Relaxed crystal structures

BiFeO4 (I41md), relaxed in HSE06:
{"group": "I4_1md", "cell": {"a": 6.74, "c": 6.33}, "sites": [["Bi", "4a", 0, 0, 0], ["Fe", "4a", 0, 0, 0.4838], ["O", "8b", 0, 0.3025, 0.4993], ["O", "8b", 0, 0.3107, 0.9879]]}

ReBO4 (I41/amd), relaxed in HSE06:
{"group": "I4_1/amd", "origin": 2, "cell": {"a": 6.263, "c": 5.342}, "sites": [["Re", "4a", 0, 0.75, 0.125], ["B", "4b", 0, 0.25, 0.375], ["O", "16h", 0, 0.0793, 0.1901]]}

VBO4 (I41/amd), relaxed in HSE06:
{"group": "I4_1/amd", "origin": 2, "cell": {"a": 5.945, "c": 5.294}, "sites": [["V", "4a", 0, 0.75, 0.125], ["B", "4b", 0, 0.25, 0.375], ["O", "16h", 0, 0.07, 0.1902]]}

PtSiO4 (I41md), relaxed in HSE06:
{"group": "I4_1md", "cell": {"a": 6.187, "c": 5.803}, "sites": [["Si", "4a", 0, 0, 0], ["Pt", "4a", 0, 0, 0.5006], ["O", "8b", 0, 0.3145, 0.4796], ["O", "8b", 0, 0.307, 0.0266]]}

MnSiO4 (I41md), relaxed in HSE06:
{"group": "I4_1md", "cell": {"a": 6.043, "c": 5.537}, "sites": [["Si", "4a", 0, 0, 0], ["Mn", "4a", 0, 0, 0.5002], ["O", "8b", 0, 0.309, 0.4891], ["O", "8b", 0, 0.3053, 0.0137]]}

WSiO4 (C2/m), relaxed in HSE06:
{"group": "C2/m", "cell": {"a": 9.063, "b": 5.431, "c": 4.543, "beta": 91.63}, "sites": [["W", "4g", 0, 0.2812, 0], ["Si", "4i", 0.241, 0, 0.5086], ["O", "8j", 0.1569, 0.2548, 0.3172], ["O", "4i", 0.375, 0, 0.235], ["O", "4i", 0.1061, 0, 0.782]]}

ReSiO4 (C2/m), relaxed in HSE06:
{"group": "C2/m", "cell": {"a": 9.017, "b": 5.454, "c": 4.53, "beta": 91.03}, "sites": [["Re", "4g", 0, 0.2765, 0], ["Si", "4i", 0.242, 0, 0.5077], ["O", "8j", 0.1578, 0.2552, 0.3225], ["O", "4i", 0.3763, 0, 0.2269], ["O", "4i", 0.1041, 0, 0.7911]]}

MoSiO4 (C2/m), relaxed in HSE06:
{"group": "C2/m", "cell": {"a": 9.027, "b": 5.409, "c": 4.531, "beta": 91.47}, "sites": [["Mo", "4g", 0, 0.2828, 0], ["Si", "4i", 0.2397, 0, 0.5095], ["O", "8j", 0.1565, 0.2559, 0.3177], ["O", "4i", 0.3749, 0, 0.2317], ["O", "4i", 0.105, 0, 0.7835]]}

AlReO4 (C2/m), relaxed in HSE06:
{"group": "C2/m", "cell": {"a": 9.122, "b": 5.573, "c": 4.579, "beta": 93.13}, "sites": [["Re", "4g", 0, 0.2789, 0], ["Al", "4i", 0.2359, 0, 0.5113], ["O", "8j", 0.1503, 0.2584, 0.3031], ["O", "4i", 0.3832, 0, 0.2209], ["O", "4i", 0.0949, 0, 0.8043]]}

RuSiO4 (C2/m), relaxed in r2SCAN:
{"group": "C2/m", "cell": {"a": 8.956, "b": 5.426, "c": 4.509, "beta": 91.26}, "sites": [["Ru", "4g", 0, 0.2711, 0], ["Si", "4i", 0.2413, 0, 0.5094], ["O", "8j", 0.1581, 0.2554, 0.3231], ["O", "4i", 0.3807, 0, 0.2223], ["O", "4i", 0.1051, 0, 0.7921]]}

GeWO4 (C2/m), relaxed in HSE06:
{"group": "C2/m", "cell": {"a": 9.274, "b": 5.641, "c": 4.647, "beta": 91.94}, "sites": [["W", "4g", 0, 0.286, 0], ["Ge", "4i", 0.2356, 0, 0.5122], ["O", "8j", 0.1528, 0.2576, 0.3082], ["O", "4i", 0.3781, 0, 0.2264], ["O", "4i", 0.0976, 0, 0.7944]]}

WSiO4 (C2/m), relaxed in r2SCAN:
{"group": "C2/m", "cell": {"a": 9.083, "b": 5.445, "c": 4.554, "beta": 91.66}, "sites": [["W", "4g", 0, 0.2805, 0], ["Si", "4i", 0.2411, 0, 0.5083], ["O", "8j", 0.1568, 0.2546, 0.3174], ["O", "4i", 0.3745, 0, 0.2354], ["O", "4i", 0.1066, 0, 0.7814]]}
